Relaxed crystal structures

Mn3SbTe2 (Cm), relaxed in r2SCAN:
{"group": "Cm", "cell": {"a": 14.637, "b": 4.401, "c": 6.179, "beta": 111.52}, "sites": [["Mn", "2a", 0, 0, 0], ["Mn", "2a", 0.331, 0, 0.3333], ["Mn", "2a", 0.6653, 0, 0.6711], ["Sb", "2a", 0.1727, 0, 0.9336], ["Te", "2a", 0.5061, 0, 0.2604], ["Te", "2a", 0.8385, 0, 0.6029]]}

CoMn2N3 (Imm2), relaxed in r2SCAN:
{"group": "Imm2", "cell": {"a": 3.169, "b": 9.214, "c": 4.366}, "sites": [["Co", "2a", 0, 0, 0], ["Mn", "4d", 0, 0.3386, -0.0092], ["N", "2b", 0, 0.5, 0.2516], ["N", "4d", 0, 0.1695, 0.2452]]}

Mn4SbTe4 (I-4), relaxed in r2SCAN:
{"group": "I-4", "cell": {"a": 9.68, "c": 6.058}, "sites": [["Sb", "2a", 0, 0, 0], ["Te", "8g", 0.4075, 0.8092, -0.0194], ["Mn", "8g", 0.2079, 0.8978, 0.2546]]}

LiCuMn5Te8 (P-42m), relaxed in r2SCAN:
{"group": "P-42m", "cell": {"a": 6.142, "c": 12.094}, "sites": [["Mn", "1d", 0.5, 0.5, 0], ["Mn", "4m", 0, 0.5, 0.2464], ["Cu", "1c", 0, 0, 0.5], ["Li", "1b", 0.5, 0.5, 0.5], ["Te", "4n", 0.2375, 0.2375, 0.116], ["Te", "4n", 0.2389, 0.2389, 0.6245]]}

NaCuMn4Te6 (Cm), relaxed in r2SCAN:
{"group": "Cm", "cell": {"a": 7.682, "b": 13.317, "c": 7.377, "beta": 89.08}, "sites": [["Cu", "2a", 0.3333, 0, 0], ["Mn", "4b", 0.3435, 0.3314, -0.0011], ["Na", "2a", 0.6593, 0, 0.508], ["Mn", "4b", 0.6761, 0.336, 0.5067], ["Te", "2a", 0.2967, 0, 0.3449], ["Te", "4b", 0.3591, 0.3171, 0.3668], ["Te", "2a", 0.6624, 0, 0.9223], ["Te", "4b", 0.683, 0.3397, 0.8737]]}

LiCuMn7Te12 (P-3m1), relaxed in r2SCAN:
{"group": "P-3m1", "cell": {"a": 8.133, "c": 19.889}, "sites": [["Cu", "2c", 0, 0, 0.1228], ["Li", "2d", "1/3", "2/3", 0.5388], ["Mn", "2d", "1/3", "2/3", 0.792], ["Mn", "1b", 0, 0, 0.5], ["Mn", "2d", "1/3", "2/3", 0.1619], ["Mn", "3e", 0.5, 0, 0], ["Mn", "6i", 0.1631, 0.8369, 0.3325], ["Te", "2c", 0, 0, 0.2521], ["Te", "6i", 0.1733, 0.8267, 0.0804], ["Te", "2d", "1/3", "2/3", 0.4038], ["Te", "6i", 0.8462, 0.1538, 0.4132], ["Te", "2d", "1/3", "2/3", 0.926], ["Te", "6i", 0.5116, 0.4884, 0.7486]]}

LiCuMn5Te8 (P3m1), relaxed in r2SCAN:
{"group": "P3m1", "cell": {"a": 8.098, "c": 6.832}, "sites": [["Mn", "1a", 0, 0, 0], ["Mn", "3d", 0.5009, 0.4991, 0.0086], ["Mn", "1a", 0, 0, 0.506], ["Cu", "1c", "2/3", "1/3", 0.5833], ["Li", "1b", "1/3", "2/3", 0.4274], ["Te", "1c", "2/3", "1/3", 0.2158], ["Te", "3d", 0.1612, 0.8388, 0.2473], ["Te", "1b", "1/3", "2/3", 0.8132], ["Te", "3d", 0.8322, 0.1678, 0.7538]]}
